Relaxed structures from a DFT study of an ordered monolayer of the thiol C12H10S (R-SH → RS* + ½ H2, R = biphenyl-4-yl) on bare TiN(100)

They can include metastable forms, forms that only their symmetry keeps from distorting, and reference structures, such as a clean host or a free molecule. Many lattices were held, and may come from another functional. Learned potentials proposed many of the starting structures, and made any amorphous part.

A slab (24 C, 18 H, 20 N, 2 S and 20 Ti atoms), relaxed in rev-vdW-DF2 with the first 20 atoms held:
84
Lattice="5.7992 3.3138 0 -3.3138 5.7992 0 0 0 36" pbc="T T F"
N 0 0 1
Ti -0.414 2.071 1
N 1.657 2.485 1
Ti 3.728 2.9 1
N -0.828 4.142 1
Ti 1.243 4.556 1
N 3.314 4.971 1
Ti -1.243 6.213 1
N 0.828 6.628 1
Ti 2.9 7.042 1
Ti 0 0 3.112
N -0.414 2.071 3.112
Ti 1.657 2.485 3.112
N 3.728 2.9 3.112
Ti -0.828 4.142 3.112
N 1.243 4.557 3.112
Ti 3.314 4.971 3.112
N -1.243 6.213 3.112
Ti 0.828 6.628 3.112
N 2.9 7.042 3.112
Ti -0.418 2.054 5.246
N 1.658 2.488 5.249
Ti 3.749 2.876 5.229
Ti 1.236 4.583 5.206
Ti -1.256 6.201 5.226
Ti 2.898 7.077 5.238
N -0.003 0.006 5.261
N -0.827 4.137 5.274
N 3.314 4.973 5.254
N 0.828 6.629 5.277
Ti 1.651 2.47 7.243
N 1.276 4.525 7.223
Ti -0.811 4.174 7.344
Ti 3.322 4.976 7.254
N -1.256 6.24 7.286
N -0.415 2.083 7.403
N 3.696 2.894 7.359
Ti 0.829 6.609 7.416
N 2.913 7.031 7.358
Ti 5.773 3.323 7.47
S 0.64 5.263 9.552
S 2.585 8.692 9.81
H 4.045 5.371 9.93
H 2.953 2.188 10.24
C 4.419 5.071 10.916
C 5.325 4.003 11.046
C 0.093 6.023 11.04
C -0.307 7.364 11.138
H 3.275 6.599 11.871
C 3.978 5.778 12.038
H 0.469 4.206 12.15
C 0.17 5.255 12.215
C -0.026 0.375 12.34
C 2.716 2.122 12.378
H 2.423 3.174 12.406
H -2.62 5.365 12.466
C 4.437 5.466 13.337
C -0.458 1.081 13.447
C -0.128 5.819 13.449
C -0.518 7.168 13.566
H 2.234 7.083 13.702
H 2.344 4.009 14.186
H -0.035 5.186 14.334
H -0.085 0.774 14.423
C 4.01 6.184 14.562
C 2.849 6.978 14.597
C 2.497 1.96 14.889
C 2.307 3.346 15.051
H -0.132 2.167 15.783
C -1.055 2.746 15.76
C 2.437 7.607 15.774
H 1.531 8.214 15.773
H -0.785 5.875 15.976
C -0.89 6.958 16.047
C 2.109 3.912 16.309
H 1.979 4.993 16.397
C -1.476 3.359 16.939
C 3.162 7.447 16.956
C 2.222 1.722 17.305
C 2.08 3.105 17.448
H -0.879 3.232 17.845
H 2.824 7.933 17.875
H -1.135 6.868 18.181
H 1.936 3.551 18.435

A slab (24 C, 18 H, 20 N, 2 S and 20 Ti atoms), relaxed in rev-vdW-DF2 with the first 20 atoms held:
84
Lattice="0 10.77 0 -4.1423 -0.8285 0 0 0 36" pbc="T T F"
Ti -2.071 -0.414 1
N 0 0 1
N -2.485 1.657 1
Ti -0.414 2.071 1
Ti -2.9 3.728 1
N -0.828 4.142 1
N -3.314 5.799 1
Ti -1.243 6.213 1
Ti -3.728 7.87 1
N -1.657 8.285 1
N -2.071 -0.414 3.112
Ti 0 0 3.112
Ti -2.485 1.657 3.112
N -0.414 2.071 3.112
N -2.9 3.728 3.112
Ti -0.828 4.142 3.112
Ti -3.314 5.799 3.112
N -1.243 6.214 3.112
N -3.728 7.87 3.112
Ti -1.657 8.285 3.112
Ti -0.423 2.082 5.247
Ti -2.901 3.727 5.224
N -3.309 5.801 5.247
Ti -1.235 6.198 5.247
Ti -3.716 7.884 5.211
Ti -2.083 10.35 5.235
N -0.01 0.003 5.269
N -2.493 1.656 5.256
N -0.831 4.142 5.256
N -1.646 8.285 5.266
N -3.664 7.846 7.244
N -2.135 -0.388 7.305
Ti -2.503 1.661 7.268
N -2.901 3.739 7.308
Ti -3.302 5.793 7.25
N -0.419 2.047 7.352
N -1.233 6.225 7.394
Ti -1.633 8.302 7.358
Ti -0.016 10.744 7.375
Ti -0.854 4.161 7.457
S -0.518 9.326 9.508
S -0.62 3.742 9.795
H -2.97 5.69 10.043
H -1.137 1.298 10.456
C -1.54 9.96 10.794
C -2.576 5.388 11.02
C -1.624 0.555 11.096
C -1.472 4.526 11.109
H -2.121 7.977 11.425
C -2.164 9.044 11.655
H -4.081 6.503 12.038
C -3.211 5.855 12.171
C -2.271 0.978 12.256
C -1.011 4.191 12.396
H -2.284 2.049 12.463
H -0.148 3.53 12.491
C -2.803 9.475 12.81
C -2.854 0.07 13.159
C -1.635 4.672 13.534
C -2.767 5.505 13.464
H -3.239 8.718 13.465
H -0.881 7.89 13.695
C -3.443 0.507 14.447
H -2.646 2.527 14.397
H -1.213 4.379 14.496
C -3.444 5.963 14.699
C -0.449 7.606 14.655
H -0.26 10.211 14.874
C -3.239 1.802 14.958
C -0.041 0.441 15.243
H -1.961 8.69 15.742
C -1.065 8.066 15.817
C -2.96 5.612 15.976
H -2.062 5 16.077
C -3.741 2.174 16.206
C -0.525 0.802 16.497
H -3.56 3.186 16.574
C -0.306 2.089 16.989
H -1.105 0.079 17.077
C -3.577 6.068 17.139
C -0.556 7.724 17.07
H -0.696 2.384 17.967
H -1.043 8.082 17.981
H -3.159 5.787 18.11

A slab (24 C, 18 H, 20 N, 2 S and 20 Ti atoms), relaxed in rev-vdW-DF2 with the first 20 atoms held:
84
Lattice="5.7992 3.3138 0 -3.3138 5.7992 0 0 0 36" pbc="T T F"
N 0 0 1
Ti -0.414 2.071 1
N 1.657 2.485 1
Ti 3.728 2.9 1
N -0.828 4.142 1
Ti 1.243 4.556 1
N 3.314 4.971 1
Ti -1.243 6.213 1
N 0.828 6.628 1
Ti 2.9 7.042 1
Ti 0 0 3.112
N -0.414 2.071 3.112
Ti 1.657 2.485 3.112
N 3.728 2.9 3.112
Ti -0.828 4.142 3.112
N 1.243 4.557 3.112
Ti 3.314 4.971 3.112
N -1.243 6.213 3.112
Ti 0.828 6.628 3.112
N 2.9 7.042 3.112
Ti -0.409 2.055 5.24
Ti 3.717 2.923 5.236
Ti 1.255 4.516 5.224
Ti -1.256 6.257 5.21
N 0.83 6.625 5.249
Ti 2.899 7.037 5.244
N 1.654 2.49 5.293
N -0.831 4.145 5.253
N 3.313 4.977 5.257
N 2.484 9.108 5.264
Ti -0.84 4.124 7.246
N -1.206 6.212 7.233
Ti 0.843 6.63 7.241
N -0.433 2.104 7.337
N 3.746 2.865 7.318
N 1.191 4.564 7.31
Ti 0.024 0.033 7.354
Ti 3.282 4.959 7.37
N 2.899 7.042 7.406
Ti 1.673 2.485 7.663
S 1.226 0.781 9.561
S 2.911 3.941 9.62
H 1.842 6.792 9.842
H -0.902 2.801 10.2
C 2.043 4.871 10.849
C 1.67 6.225 10.766
C 0.45 1.334 11.047
C -0.521 2.342 11.117
H 0.882 7.948 11.75
C 1.155 6.897 11.88
C 1.875 4.226 12.084
C 0.917 0.765 12.243
H 2.144 3.172 12.176
H -1.632 5.785 12.2
C -0.988 2.783 12.351
H -1.735 3.579 12.358
C 1.014 6.256 13.131
C 1.392 4.902 13.19
C 0.458 1.223 13.472
H 3.911 3.151 13.532
C -0.492 2.258 13.559
H 1.326 4.351 14.127
H 3.247 7.309 14.107
H 0.863 0.76 14.374
C 3.702 2.544 14.414
C 0.545 6.946 14.361
C -0.919 2.789 14.874
C -2.004 3.678 14.994
C 0.285 6.227 15.547
C 3.314 3.191 15.588
H 3.201 4.277 15.594
H 0.368 5.14 15.569
H 0.616 1.762 16.018
C -0.25 2.422 16.058
C 3.375 7.462 16.237
H 2.52 8.14 16.293
C -0.082 6.874 16.726
C 3.092 2.463 16.758
C -0.667 2.893 17.302
C -1.765 3.75 17.402
H -0.264 6.277 17.623
H 2.801 2.976 17.678
H -0.124 2.583 18.2
H -2.102 4.113 18.376

A slab (12 C, 9 H, 12 N, 1 S and 12 Ti atoms), relaxed in rev-vdW-DF2 with the first 12 atoms held:
46
Lattice="-3.3138 5.7992 0 -4.1423 -0.8285 0 0 0 36" pbc="T T F"
Ti -2.071 -0.414 1
N 0 0 1
Ti -4.557 1.243 1
N -2.485 1.657 1
N -4.971 3.314 1
Ti -2.9 3.728 1
N -2.071 -0.414 3.112
Ti 0 0 3.112
N -4.557 1.243 3.112
Ti -2.485 1.657 3.112
Ti -4.971 3.314 3.112
N -2.9 3.728 3.112
Ti -2.086 -0.404 5.226
Ti -4.545 1.237 5.225
N -2.479 1.663 5.261
N -4.972 3.315 5.257
Ti -2.9 3.724 5.262
N -3.324 5.795 5.269
N -4.515 1.285 7.289
Ti -4.967 3.304 7.273
N -5.426 5.342 7.281
Ti -0.035 0.012 7.354
Ti -2.469 1.649 7.369
N -2.904 3.728 7.423
S -1.488 0.713 9.542
H -5.834 2.852 9.804
C -4.919 1.065 10.636
C -5.164 2.448 10.577
H -4.873 4.376 11.465
C -4.664 3.306 11.559
C -4.141 0.576 11.7
H -3.939 -0.497 11.766
C -3.678 1.428 12.69
C -3.929 2.813 12.653
H -3.154 0.995 13.545
H -4.995 5.199 13.455
C -3.506 3.666 13.785
C -4.171 4.866 14.089
H -1.892 2.367 14.404
C -2.476 3.253 14.653
C -3.841 5.602 15.228
H -1.079 0.717 15.46
C -6.297 3.151 15.796
C -6.986 4.328 16.096
H -5.477 2.815 16.437
H -6.732 4.905 16.989

A slab (12 C, 9 H, 12 N, 1 S and 12 Ti atoms), relaxed in rev-vdW-DF2 with the first 12 atoms held:
46
Lattice="-3.3138 5.7992 0 -4.1423 -0.8285 0 0 0 36" pbc="T T F"
Ti -2.071 -0.414 1
N 0 0 1
Ti -4.557 1.243 1
N -2.485 1.657 1
N -4.971 3.314 1
Ti -2.9 3.728 1
N -2.071 -0.414 3.112
Ti 0 0 3.112
N -4.557 1.243 3.112
Ti -2.485 1.657 3.112
Ti -4.971 3.314 3.112
N -2.9 3.728 3.112
Ti -2.084 -0.383 5.234
Ti -4.554 1.244 5.224
N -2.485 1.661 5.259
N -4.976 3.321 5.252
Ti -2.898 3.697 5.26
N -3.317 5.79 5.26
Ti -0.015 0.007 7.282
N -4.544 1.259 7.295
Ti -4.977 3.307 7.265
N -5.399 5.36 7.327
Ti -2.477 1.656 7.44
N -2.908 3.728 7.411
H -4.821 2.817 9.631
S -2.147 1.027 9.753
C -5.263 2.671 10.626
C -1.853 2.333 10.896
H -4.321 4.437 11.368
C -4.943 3.579 11.632
C -2.307 2.147 12.213
H -2.923 1.272 12.442
H -0.822 0.029 12.818
C -5.335 3.357 12.967
C -1.981 3.046 13.217
C -4.283 5.477 13.841
C -4.888 4.229 14.078
H -2.365 2.853 14.219
H -4.221 0.627 14.669
C -0.55 0.494 14.89
C -5.017 3.82 15.421
H -5.458 2.851 15.66
C -0.716 0.085 16.214
C -4.601 4.636 16.471
H -4.52 -0.106 17.035
H -4.727 4.291 17.5

A slab (12 C, 9 H, 12 N, 1 S and 12 Ti atoms), relaxed in rev-vdW-DF2 with the first 12 atoms held:
46
Lattice="-3.3138 5.7992 0 -4.1423 -0.8285 0 0 0 36" pbc="T T F"
Ti -2.071 -0.414 1
N 0 0 1
Ti -4.557 1.243 1
N -2.485 1.657 1
N -4.971 3.314 1
Ti -2.9 3.728 1
N -2.071 -0.414 3.112
Ti 0 0 3.112
N -4.557 1.243 3.112
Ti -2.485 1.657 3.112
Ti -4.971 3.314 3.112
N -2.9 3.728 3.112
Ti -2.086 -0.403 5.224
Ti -4.545 1.236 5.227
N -2.478 1.663 5.262
N -4.971 3.314 5.258
Ti -2.9 3.724 5.261
N -3.323 5.795 5.268
N -4.514 1.287 7.292
Ti -4.968 3.305 7.272
N -5.426 5.341 7.276
Ti -0.031 0.012 7.355
Ti -2.467 1.648 7.369
N -2.903 3.728 7.427
S -1.464 0.686 9.532
H -6.113 2.752 10.038
C -4.924 1.037 10.644
C -5.35 2.374 10.731
H -3.632 -0.449 11.516
C -3.987 0.581 11.586
C -4.895 3.193 11.766
H -5.276 4.214 11.813
C -3.539 1.404 12.608
C -4.005 2.724 12.751
H -4.396 5.413 13.135
H -2.81 0.998 13.311
C -3.592 3.555 13.907
C -3.88 4.93 13.966
H -2.674 1.929 15.023
C -2.905 2.996 15.004
H -4.56 0.151 15.059
C -3.498 5.71 15.056
C -2.514 3.775 16.091
C -6.95 4.311 16.127
H -1.969 3.31 16.917
H -6.635 4.925 16.974

A slab (24 C, 18 H, 28 N, 2 S and 28 Ti atoms), relaxed in rev-vdW-DF2 with the first 28 atoms held:
100
Lattice="-5.7992 7.4561 0 -5.7992 -3.3138 0 0 0 36" pbc="T T F"
Ti -6.214 -1.243 1
N -4.142 -0.829 1
Ti -2.071 -0.414 1
N 0 0 1
N -6.628 0.828 1
Ti -4.557 1.243 1
N -2.485 1.657 1
N -9.113 2.485 1
Ti -7.042 2.9 1
N -4.971 3.314 1
Ti -2.9 3.728 1
Ti -9.527 4.556 1
N -7.456 4.971 1
Ti -5.385 5.385 1
N -6.214 -1.243 3.112
Ti -4.142 -0.829 3.112
N -2.071 -0.414 3.112
Ti 0 0 3.112
Ti -6.628 0.828 3.112
N -4.557 1.243 3.112
Ti -2.485 1.657 3.112
Ti -9.113 2.485 3.112
N -7.042 2.9 3.112
Ti -4.971 3.314 3.112
N -2.9 3.728 3.112
N -9.527 4.557 3.112
Ti -7.456 4.971 3.112
N -5.385 5.385 3.112
Ti -6.204 -1.245 5.223
Ti -2.07 -0.415 5.247
Ti -4.569 1.233 5.21
Ti -7.059 2.888 5.243
N -4.97 3.313 5.247
Ti -9.538 4.564 5.232
Ti -5.376 5.392 5.204
N -4.141 -0.823 5.267
Ti -8.681 0.43 5.255
N -6.627 0.826 5.267
N -2.485 1.66 5.252
N -9.116 2.491 5.272
N -7.459 4.968 5.256
N -5.801 7.453 5.259
Ti -4.972 3.316 7.244
N -5.42 5.332 7.239
N -6.234 -1.295 7.287
Ti -4.171 -0.797 7.344
N -4.527 1.288 7.271
Ti -2.463 1.649 7.26
Ti -11.575 4.125 7.348
N -9.504 4.609 7.3
Ti -7.459 4.977 7.274
N -2.072 -0.409 7.412
N -8.7 0.419 7.428
Ti -6.627 0.832 7.371
Ti -9.122 2.492 7.366
N -7.045 2.898 7.409
S -10.357 3.36 9.514
S -5.385 0.238 9.561
H -2.387 2.603 9.741
H -7.409 6.242 9.91
C -5.453 5.369 10.273
C -6.86 5.404 10.356
C -1.772 2.08 10.487
C -6.196 -0.952 10.573
C -4.771 4.312 10.903
H -3.678 4.276 10.865
C -7.545 4.454 11.112
H -8.633 4.511 11.162
H -3.457 1.035 11.312
C -2.387 1.237 11.414
C -5.452 -1.583 11.587
H -4.383 -1.368 11.676
C -5.47 3.371 11.655
C -6.869 3.432 11.801
H -4.898 2.609 12.187
C -6.069 -2.416 12.509
C -1.653 0.647 12.455
H -6.139 0.903 12.586
C -7.587 2.511 12.71
C -7.058 1.255 13.057
H -9.224 3.876 13.079
H -5.48 -2.839 13.327
C -8.803 2.896 13.306
C -2.3 -0.145 13.52
H -6.518 5.842 13.635
H -4.042 1.13 13.66
C -7.709 0.425 13.969
C -3.543 0.239 14.051
C -7.46 6.185 14.069
H -7.28 -0.55 14.209
C -9.451 2.071 14.223
C -8.908 0.829 14.561
H -4.578 5.723 14.694
C -4.126 -0.473 15.1
C -8.037 5.479 15.124
H -3.615 3.493 15.28
H -5.092 -0.151 15.498
H -7.532 4.595 15.524
C -3.473 -1.581 15.644
H -3.928 -2.139 16.466

A slab (24 C, 18 H, 28 N, 2 S and 28 Ti atoms), relaxed in rev-vdW-DF2 with the first 28 atoms held:
100
Lattice="-5.7992 7.4561 0 -5.7992 -3.3138 0 0 0 36" pbc="T T F"
Ti -6.214 -1.243 1
N -4.142 -0.829 1
Ti -2.071 -0.414 1
N 0 0 1
N -6.628 0.828 1
Ti -4.557 1.243 1
N -2.485 1.657 1
N -9.113 2.485 1
Ti -7.042 2.9 1
N -4.971 3.314 1
Ti -2.9 3.728 1
Ti -9.527 4.556 1
N -7.456 4.971 1
Ti -5.385 5.385 1
N -6.214 -1.243 3.112
Ti -4.142 -0.829 3.112
N -2.071 -0.414 3.112
Ti 0 0 3.112
Ti -6.628 0.828 3.112
N -4.557 1.243 3.112
Ti -2.485 1.657 3.112
Ti -9.113 2.485 3.112
N -7.042 2.9 3.112
Ti -4.971 3.314 3.112
N -2.9 3.728 3.112
N -9.527 4.557 3.112
Ti -7.456 4.971 3.112
N -5.385 5.385 3.112
Ti -6.224 -1.243 5.203
N -4.139 -0.83 5.248
Ti -2.06 -0.413 5.216
Ti -8.691 0.424 5.25
Ti -4.546 1.251 5.232
Ti -7.071 2.891 5.237
Ti -9.543 4.534 5.234
N -7.457 4.969 5.248
Ti -5.36 5.389 5.235
N -0.003 -0.002 5.267
N -6.622 0.832 5.252
N -2.485 1.658 5.261
N -9.114 2.482 5.262
N -4.974 3.314 5.257
N -6.18 -1.195 7.206
Ti -7.467 4.963 7.25
Ti -4.151 -0.82 7.258
N -2.098 -0.458 7.296
Ti -6.624 0.837 7.292
Ti -2.464 1.627 7.343
Ti -4.952 3.304 7.259
Ti -0.017 0.005 7.355
N -4.541 1.245 7.393
Ti -9.12 2.508 7.44
N -7.034 2.898 7.382
N -2.892 3.709 7.37
N -9.537 4.573 7.369
N -5.412 5.374 7.352
S -1.18 0.911 9.517
H -7.17 4.269 9.556
H -7.781 0.382 9.799
S -9.542 2.405 9.854
C -6.081 -0.972 10
C -6.729 0.277 10.088
H -4.204 -2.005 10.324
C -4.738 -1.057 10.416
C -7.645 4.384 10.541
C -6.112 1.337 10.755
H -6.663 2.268 10.879
C -8.697 3.52 10.908
C -4.141 0.012 11.093
H -6.269 5.914 11.1
C -4.846 1.201 11.346
C -7.108 5.302 11.44
H -3.136 -0.121 11.496
H -2.262 1.963 11.801
H -0.439 0.244 12.142
C -9.13 3.579 12.248
C -4.346 2.216 12.298
C -2.976 2.48 12.444
H -9.917 2.897 12.578
C -7.601 5.418 12.755
H -6.321 2.69 13.061
C -5.249 2.891 13.14
C -8.605 4.507 13.136
C -0.6 0.118 13.215
C -8.319 0.086 13.386
H -7.249 0.292 13.467
H -5.376 -1.36 13.679
C -7.098 6.449 13.689
C -5.919 -2.219 14.086
C -4.79 3.789 14.102
H -9.027 4.541 14.143
C -3.424 4.051 14.226
H -5.504 4.295 14.756
H -8.865 1.451 14.973
C -7.302 6.351 15.081
C -6.13 -2.332 15.46
H -7.823 5.486 15.498
C -1.028 -0.126 15.951
H -5.76 -1.562 16.141
H -1.2 -0.232 17.025

A slab (24 C, 18 H, 28 N, 2 S and 28 Ti atoms), relaxed in rev-vdW-DF2 with the first 28 atoms held:
100
Lattice="-5.7992 7.4561 0 -5.7992 -3.3138 0 0 0 36" pbc="T T F"
Ti -6.214 -1.243 1
N -4.142 -0.829 1
Ti -2.071 -0.414 1
N 0 0 1
N -6.628 0.828 1
Ti -4.557 1.243 1
N -2.485 1.657 1
N -9.113 2.485 1
Ti -7.042 2.9 1
N -4.971 3.314 1
Ti -2.9 3.728 1
Ti -9.527 4.556 1
N -7.456 4.971 1
Ti -5.385 5.385 1
N -6.214 -1.243 3.112
Ti -4.142 -0.829 3.112
N -2.071 -0.414 3.112
Ti 0 0 3.112
Ti -6.628 0.828 3.112
N -4.557 1.243 3.112
Ti -2.485 1.657 3.112
Ti -9.113 2.485 3.112
N -7.042 2.9 3.112
Ti -4.971 3.314 3.112
N -2.9 3.728 3.112
N -9.527 4.557 3.112
Ti -7.456 4.971 3.112
N -5.385 5.385 3.112
Ti -6.204 -1.235 5.204
Ti -2.089 -0.427 5.242
Ti -4.567 1.248 5.23
Ti -7.033 2.897 5.223
Ti -2.899 3.727 5.248
Ti -5.399 5.376 5.211
N -5.799 7.455 5.247
N -4.145 -0.824 5.272
N -6.629 0.825 5.258
N -2.488 1.654 5.254
N -9.114 2.487 5.251
N -4.969 3.318 5.267
Ti -9.508 4.57 5.255
N -7.456 4.968 5.266
N -6.248 -1.297 7.24
Ti -0.003 0.002 7.244
Ti -6.602 0.808 7.345
N -4.533 1.295 7.296
Ti -2.49 1.664 7.272
Ti -9.09 2.475 7.262
N -7.062 2.846 7.285
Ti -5.002 3.343 7.343
N -5.356 5.428 7.276
Ti -4.15 -0.821 7.366
N -2.075 -0.416 7.407
N -8.699 0.418 7.41
N -9.529 4.561 7.429
Ti -7.455 4.972 7.373
S -5.376 0.057 9.513
S -6.237 4.368 9.568
H -9.045 3.453 9.71
H -2.426 3.005 9.915
C -6.293 -1.234 10.264
C -1.899 2.146 10.347
C -8.449 2.924 10.468
C -7.072 3.187 10.571
H -4.545 -2.373 10.846
C -5.637 -2.316 10.878
C -2.608 1.199 11.083
H -3.693 1.287 11.135
H -4.361 5.225 11.279
C -9.09 2.098 11.394
C -0.56 0.061 11.611
C -6.351 2.551 11.599
H -5.281 2.752 11.704
C -1.958 0.148 11.754
H -5.807 6.736 12.134
C -8.38 1.507 12.449
C -6.993 1.731 12.517
H -7.041 5.083 12.58
C -2.698 -0.767 12.651
H -4.35 0.593 12.966
C -7.974 5.436 13.022
C -3.929 -0.381 13.215
H -6.424 1.304 13.347
C -3.259 4.056 13.514
H -7.555 -0.808 13.623
H -4.925 5.426 13.664
C -8.642 4.615 13.93
C -4.479 4.506 14.05
C -4.595 -1.198 14.125
C -2.68 2.896 14.058
H -8.214 3.645 14.191
C -9.856 5.022 14.489
H -5.535 -0.86 14.567
C -3.295 2.217 15.109
C -5.097 3.824 15.097
H -10.377 4.38 15.204
H -2.84 1.305 15.503
H -6.041 4.198 15.501
C -4.505 2.678 15.635
H -4.988 2.144 16.457
